Relaxed surfaces of CaSm2Mo4O16 (C2/c)

Miller indices refer to the conventional cell with roughly a = 5.3 Å, b = 12.4 Å, c = 19.1 Å, beta = 91.5°. A slab's termination, or an adsorbate's site, needn't be the most stable one. Unless it was free, the lattice is the bulk crystal's, which may come from another functional.

A (001) slab (4 Ca, 16 Mo, 64 O and 8 Sm atoms), relaxed in r2SCAN with the first 50 atoms held:
92
Lattice="2.6666 6.1661 0 -7.9997 6.1661 0 0 0 34.9699" pbc="T T F"
Sm -3.942 4.34 11.976
Sm 1.391 4.34 11.976
Sm -1.314 1.826 13.239
Sm -3.98 7.992 13.239
O -2.689 5.946 13.339
O -5.356 12.113 13.339
O -0.489 4.071 13.518
O -3.156 10.238 13.518
O -3.1 3.203 14.009
O -5.767 9.369 14.009
Mo -6.651 5.43 14.396
Mo -1.317 5.43 14.396
O -5.475 6.708 14.597
O -0.142 6.708 14.597
O -0.056 1.863 15.234
O -2.722 8.029 15.234
Mo -6.672 9.082 15.584
Mo -1.338 9.082 15.584
O -1.943 5.089 15.928
O -4.61 11.255 15.928
O -4.583 4.45 16.131
O 0.75 4.45 16.131
O -5.676 8.334 16.78
O -0.342 8.334 16.78
Ca -4.285 6.465 17.485
Ca 1.048 6.465 17.485
O -0.228 2.168 18.19
O -2.894 8.334 18.19
O -3.987 4.45 18.839
O 1.346 4.45 18.839
O -1.293 5.089 19.042
O -3.96 11.255 19.042
Mo 0.768 2.916 19.386
Mo -1.898 9.082 19.386
O -5.848 8.029 19.735
O -0.515 8.029 19.735
O -0.428 0.542 20.373
O -3.095 6.708 20.373
Mo -1.919 5.43 20.573
Mo -4.586 11.596 20.573
O -0.136 3.203 20.961
O -2.803 9.369 20.961
O -2.748 4.071 21.452
O -5.414 10.238 21.452
O -5.881 5.946 21.631
O -0.548 5.946 21.631
Sm -1.923 1.826 21.731
Sm -4.59 7.992 21.731
Sm -4.628 4.34 22.994
Sm 0.705 4.34 22.994
O -2.14 3.881 8.361
O -4.979 10.155 8.396
Ca 1.498 5.736 8.628
O -0.556 1.718 8.946
O -3.148 8.049 9.113
O -0.48 7.145 9.23
O -5.938 7.379 9.339
Mo -1.21 3.209 9.595
Mo -3.95 9.461 9.648
O 0.228 4.306 9.891
O -5.347 4.463 10.097
O -2.373 5.584 10.627
O -5.218 11.846 10.566
Mo -6.58 6.904 10.825
Mo -1.266 6.922 10.759
O -2.159 2.929 11.17
O -4.856 9.122 11.249
O 0.541 2.096 11.674
O -2.09 8.272 11.688
O -5.233 6.402 11.93
O 0.083 6.386 11.861
O -3.305 6.413 23.133
O 1.985 6.375 23.068
O -1.153 8.261 23.235
O -6.452 8.285 23.271
O -1.081 2.907 23.727
O -3.721 9.139 23.826
Mo -7.329 6.942 24.135
Mo -1.925 6.907 24.238
O -0.912 5.494 24.336
O -6.026 5.726 24.402
O -3.52 4.289 25.05
O -5.93 10.558 24.963
Mo -2.13 3.097 25.277
Mo -4.595 9.495 25.412
O 0.067 1.22 25.644
O -0.216 7.744 25.649
O -2.771 7.132 25.742
O -5.278 8.04 26.101
Ca -4.682 5.837 26.304
O -1.276 3.603 26.64
O -3.568 10.27 26.598

A (001) slab (4 Ca, 16 Mo, 64 O and 8 Sm atoms), relaxed in r2SCAN with the first 50 atoms held:
92
Lattice="5.3332 0 0 0 12.3322 0 0 0 34.9699" pbc="T T F"
Sm 1.391 4.34 11.976
Sm 4.058 10.506 11.976
Sm 4.019 1.826 13.239
Sm 1.353 7.992 13.239
O 2.644 5.946 13.339
O 5.31 12.113 13.339
O 4.844 4.071 13.518
O 2.177 10.238 13.518
O 2.233 3.203 14.009
O 4.899 9.369 14.009
Mo 4.016 5.43 14.396
Mo 1.349 11.596 14.396
O 2.525 0.542 14.597
O 5.191 6.708 14.597
O 5.278 1.863 15.234
O 2.611 8.029 15.234
Mo 1.328 2.916 15.584
Mo 3.995 9.082 15.584
O 3.39 5.089 15.928
O 0.723 11.255 15.928
O 0.75 4.45 16.131
O 3.417 10.616 16.131
O 2.324 2.168 16.78
O 4.991 8.334 16.78
Ca 3.715 0.299 17.485
Ca 1.048 6.465 17.485
O 5.105 2.168 18.19
O 2.439 8.334 18.19
O 1.346 4.45 18.839
O 4.013 10.616 18.839
O 4.04 5.089 19.042
O 1.373 11.255 19.042
Mo 0.768 2.916 19.386
Mo 3.435 9.082 19.386
O 2.152 1.863 19.735
O 4.818 8.029 19.735
O 4.905 0.542 20.373
O 2.238 6.708 20.373
Mo 3.414 5.43 20.573
Mo 0.747 11.596 20.573
O 5.197 3.203 20.961
O 2.53 9.369 20.961
O 2.586 4.071 21.452
O 5.252 10.238 21.452
O 4.786 5.946 21.631
O 2.119 12.113 21.631
Sm 3.41 1.826 21.731
Sm 0.744 7.992 21.731
Sm 0.705 4.34 22.994
Sm 3.372 10.506 22.994
O 3.259 3.696 8.339
O 0.414 10.257 8.358
Ca 4.185 11.938 8.654
O 1.977 8.015 8.977
O 2.244 0.968 9.23
O 4.986 1.636 9.165
O 4.64 7.443 9.325
Mo 1.389 9.466 9.594
Mo 4.158 3.158 9.655
O 2.88 10.513 9.89
O 0.097 4.322 10.039
O 2.944 5.56 10.613
O 0.219 11.816 10.592
Mo 1.417 0.799 10.75
Mo 4.062 6.902 10.818
O 3.109 2.833 11.184
O 0.541 9.202 11.219
O 0.56 2.1 11.7
O 3.213 8.273 11.71
O 2.707 0.2 11.863
O 0.148 6.415 11.873
O 4.615 0.249 23.097
O 2.056 6.366 23.107
O 1.55 2.107 23.259
O 4.203 8.266 23.27
O 4.222 3.036 23.751
O 1.654 9 23.786
Mo 0.701 0.736 24.152
Mo 3.346 6.965 24.219
O 4.544 5.65 24.378
O 1.819 11.726 24.356
O 4.666 10.488 24.931
O 1.883 4.347 25.08
Mo 0.605 9.324 25.315
Mo 3.373 3.3 25.376
O 0.123 1.277 25.645
O 2.519 7.134 25.74
O 5.11 7.802 25.805
O 2.786 1.849 25.993
Ca 0.578 5.772 26.316
O 4.349 4.091 26.611
O 1.504 9.862 26.631

A (001) slab (8 Ca, 32 Mo, 128 O and 16 Sm atoms), relaxed in r2SCAN with the first 98 atoms held:
184
Lattice="2.6666 6.1661 0 -7.9997 6.1661 0 0 0 54.4799" pbc="T T F"
O -5.676 8.334 16.78
O -0.342 8.334 16.78
Ca -4.285 6.465 17.485
Ca 1.048 6.465 17.485
O -0.228 2.168 18.19
O -2.894 8.334 18.19
O -3.987 4.45 18.839
O 1.346 4.45 18.839
O -1.293 5.089 19.042
O -3.96 11.255 19.042
Mo 0.768 2.916 19.386
Mo -1.898 9.082 19.386
O -5.848 8.029 19.735
O -0.515 8.029 19.735
O -0.428 0.542 20.373
O -3.095 6.708 20.373
Mo -1.919 5.43 20.573
Mo -4.586 11.596 20.573
O -0.136 3.203 20.961
O -2.803 9.369 20.961
O -2.748 4.071 21.452
O -5.414 10.238 21.452
O -5.881 5.946 21.631
O -0.548 5.946 21.631
Sm -1.923 1.826 21.731
Sm -4.59 7.992 21.731
Sm -4.628 4.34 22.994
Sm 0.705 4.34 22.994
O -3.337 6.386 23.094
O 1.996 6.386 23.094
O -6.47 8.261 23.273
O -1.137 8.261 23.273
O -1.081 2.963 23.764
O -3.748 9.129 23.764
Mo -7.298 6.903 24.151
Mo -1.965 6.903 24.151
O -6.122 5.624 24.352
O -0.789 5.624 24.352
O -3.369 4.303 24.989
O -6.036 10.469 24.989
Mo -1.986 3.25 25.339
Mo -4.652 9.416 25.339
O 0.076 1.077 25.683
O -2.591 7.243 25.683
O -5.23 7.882 25.886
O 0.103 7.882 25.886
O -0.99 3.998 26.535
O -3.656 10.164 26.535
Ca -4.932 5.867 27.24
Ca 0.401 5.867 27.24
O -3.542 3.998 27.945
O -6.208 10.164 27.945
O -1.968 1.716 28.594
O -4.634 7.882 28.594
O -7.274 7.243 28.797
O -1.941 7.243 28.797
Mo -2.546 3.25 29.141
Mo -5.212 9.416 29.141
O -1.162 4.303 29.49
O -3.829 10.469 29.49
O -3.742 5.624 30.128
O 1.591 5.624 30.128
Mo 0.1 0.736 30.328
Mo -2.567 6.903 30.328
O -3.45 2.963 30.716
O -6.117 9.129 30.716
O -0.728 2.095 31.207
O -3.395 8.261 31.207
O -6.528 6.386 31.386
O -1.195 6.386 31.386
Sm -5.237 4.34 31.486
Sm 0.096 4.34 31.486
Sm -5.275 7.992 32.749
Sm 0.058 7.992 32.749
O -3.984 5.946 32.848
O 1.349 5.946 32.848
O -1.784 4.071 33.028
O -4.45 10.238 33.028
O 0.938 3.203 33.519
O -1.729 9.369 33.519
Mo -2.612 5.43 33.906
Mo -5.279 11.596 33.906
O -6.77 6.708 34.107
O -1.437 6.708 34.107
O -1.35 1.863 34.744
O -4.017 8.029 34.744
Mo 0.033 2.916 35.094
Mo -2.633 9.082 35.094
O -3.238 5.089 35.438
O 2.095 5.089 35.438
O -0.545 4.45 35.641
O -3.211 10.616 35.641
O -6.97 8.334 36.29
O -1.637 8.334 36.29
Ca -5.58 6.465 36.995
Ca -0.247 6.465 36.995
O -1.523 2.168 37.7
O -4.189 8.334 37.7
O -2.247 3.811 8.443
O -5.141 10.07 8.488
Ca 1.353 5.653 8.73
O -0.682 1.634 9.026
O -3.291 7.994 9.205
O -0.611 7.075 9.32
O -6.074 7.294 9.463
Mo -1.33 3.125 9.68
Mo -4.107 9.395 9.744
O 0.098 4.221 10.002
O -5.511 4.417 10.182
O -2.508 5.522 10.701
O -5.369 11.759 10.662
Mo -1.395 6.853 10.848
Mo -6.725 6.807 10.939
O -2.295 2.847 11.246
O -4.987 9.054 11.357
O 0.397 2.011 11.768
O -2.223 8.207 11.767
Sm -4.071 4.283 12.013
O -0.058 6.305 11.957
Sm 1.251 4.252 12.118
O -5.372 6.33 12.055
Sm -1.459 1.741 13.322
Sm -4.093 7.93 13.336
O -2.823 5.875 13.414
O -5.447 12.044 13.39
O -0.638 3.972 13.621
O -3.265 10.159 13.635
O -3.248 3.144 14.048
O -5.922 9.298 14.067
Mo -6.756 5.374 14.505
Mo -1.465 5.355 14.499
O -0.257 6.626 14.687
O -5.566 6.652 14.737
O -0.181 1.73 15.336
O -2.827 7.908 15.345
Mo -1.462 9.032 15.646
Mo 1.189 2.85 15.656
O -2.136 5.044 16.039
O -4.793 11.21 16.025
O -4.75 4.402 16.191
O 0.577 4.395 16.187
O -5.114 4.409 38.277
O 0.23 4.391 38.299
O -2.395 5.078 38.423
O -5.062 11.195 38.458
Mo -0.385 2.848 38.832
Mo -3.066 9.038 38.82
O -1.706 7.909 39.129
O -7.01 7.901 39.151
O 1.049 6.634 39.751
O -4.267 6.651 39.801
Mo -3.057 5.379 39.969
Mo 2.238 5.356 39.981
O -1.267 3.137 40.423
O -3.961 9.325 40.41
O -3.901 3.996 40.823
O 1.424 3.982 40.876
O -7.082 5.897 41.091
O -1.685 5.859 41.056
Sm -0.425 7.917 41.123
Sm -5.734 7.923 41.174
Sm -3.101 10.452 42.35
Sm -0.476 4.261 42.464
O -4.454 6.343 42.541
O 0.821 6.304 42.464
O -2.309 8.188 42.627
O 0.388 2.046 42.709
O -2.269 2.84 43.133
O -4.857 9.066 43.238
Mo -0.484 0.679 43.537
Mo -3.081 6.85 43.655
O -2.087 5.423 43.766
O -7.171 5.642 43.814
O -4.694 4.216 44.444
O 0.942 4.336 44.379
Mo -3.314 3.024 44.68
Mo -5.731 9.423 44.825
O -1.095 1.128 45.041
O -1.404 7.667 45.049
O -3.944 7.074 45.15
O -6.433 7.978 45.513
Ca -5.843 5.766 45.708
O -2.456 3.523 46.043
O -4.707 10.188 46.019
